Relaxed crystal structures

Sc5As4Se (I4/m), relaxed in r2SCAN:
{"group": "I4/m", "cell": {"a": 8.654, "c": 5.473}, "sites": [["Sc", "2b", 0, 0, 0.5], ["Sc", "8h", 0.3059, 0.1024, 0], ["As", "8h", 0.2013, 0.3987, 0], ["Se", "2a", 0, 0, 0]]}

LuScSe2 (P4/mmm), relaxed in PBEsol:
{"group": "P4/mmm", "cell": {"a": 3.878, "c": 5.481}, "sites": [["Sc", "1a", 0, 0, 0], ["Lu", "1d", 0.5, 0.5, 0.5], ["Se", "1c", 0.5, 0.5, 0], ["Se", "1b", 0, 0, 0.5]]}

Sc3SiSe2 (Immm), relaxed in PBEsol:
{"group": "Immm", "cell": {"a": 3.813, "b": 5.383, "c": 11.529}, "sites": [["Sc", "2a", 0, 0, 0], ["Sc", "4i", 0, 0, 0.3415], ["Se", "4j", 0.5, 0, 0.169], ["Si", "2d", 0.5, 0, 0.5]]}
